Relaxed structures: InAs/GaAs0.5Sb0.5 on InP(001)

Each layer is strained to the substrate's lattice, and an alloy is one quasirandom cell.

A superlattice of the two layers (As38Ga24In24Sb10), relaxed in r2SCAN:
96
Lattice="8.3226 0 0 0 8.3226 0 0 0 36.5416" pbc="T T T"
In 8.301 0.008 0.721
In 0.001 4.156 0.691
In 4.183 0.069 0.791
In 4.159 4.088 0.76
As 2.062 0.012 2.317
As 2.061 4.146 2.315
As 6.26 4.148 2.314
As 6.262 0.013 2.357
In 2.061 2.079 3.923
In 6.261 2.091 3.934
In 2.08 6.241 3.895
In 6.243 6.232 3.906
As 0.003 2.083 5.528
As 4.158 2.083 5.493
As 0.003 6.238 5.492
As 4.159 6.238 5.488
In 0.002 4.17 7.096
In 4.16 4.162 7.084
In 0.001 8.313 7.092
In 4.161 8.321 7.08
As 2.084 4.163 8.674
As 6.239 4.163 8.675
As 2.084 8.32 8.673
As 6.239 8.32 8.674
In 2.082 2.082 10.258
In 6.242 2.08 10.262
In 2.082 6.24 10.261
In 6.241 6.241 10.265
As 0.004 2.083 11.848
As 4.159 2.083 11.848
As 0.004 6.238 11.849
As 4.158 6.238 11.845
In 0.012 0 13.432
In 0 4.161 13.444
In 4.162 4.164 13.439
In 4.151 8.319 13.426
As 2.084 4.169 15.032
As 6.239 4.169 15.03
As 2.085 8.315 15.034
As 6.239 8.315 14.987
In 2.101 2.083 16.609
In 6.219 2.058 16.576
In 2.079 6.239 16.636
In 6.247 6.265 16.604
As 4.177 2.067 18.22
As 8.304 2.063 18.159
As 4.18 6.258 18.217
As 8.308 6.255 18.22
Ga 8.245 4.127 19.511
Ga 8.315 0.029 19.575
Ga 4.251 4.166 19.55
Ga 4.167 8.321 19.612
As 2.062 0.018 20.977
As 6.258 0.011 20.971
As 6.264 4.146 20.974
Sb 2.069 4.153 21.018
Ga 6.313 6.246 22.325
Ga 6.248 2.071 22.384
Ga 1.986 6.361 22.432
Ga 2.077 1.972 22.488
As 4.195 2.033 23.821
As 8.291 2.047 23.817
As 8.279 6.28 23.82
Sb 4.183 6.268 23.871
Ga 8.314 4.159 25.147
Ga 8.228 0.008 25.254
Ga 4.162 4.028 25.257
Ga 4.272 0.112 25.364
Sb 2.055 0.037 26.795
As 6.285 0.046 26.777
Sb 2.043 4.118 26.785
Sb 6.273 4.131 26.785
Ga 6.245 6.363 28.198
Ga 6.347 1.974 28.313
Ga 2.084 6.239 28.314
Ga 1.96 2.077 28.43
Sb 4.191 2.049 29.843
As 8.276 2.036 29.846
Sb 4.204 6.281 29.842
Sb 8.286 6.268 29.832
Ga 8.208 4.049 31.259
Ga 8.316 0.095 31.374
Ga 4.292 4.162 31.369
Ga 4.161 0.009 31.481
As 2.042 0.047 32.81
As 6.276 0.033 32.808
Sb 2.051 4.14 32.752
As 6.289 4.127 32.805
Ga 6.356 6.247 34.138
Ga 1.951 6.336 34.196
Ga 2.08 2.015 34.309
Ga 6.248 2.074 34.251
As 4.177 2.063 35.645
As 8.311 2.068 35.645
Sb 4.168 6.256 35.594
As 8.301 6.259 35.643
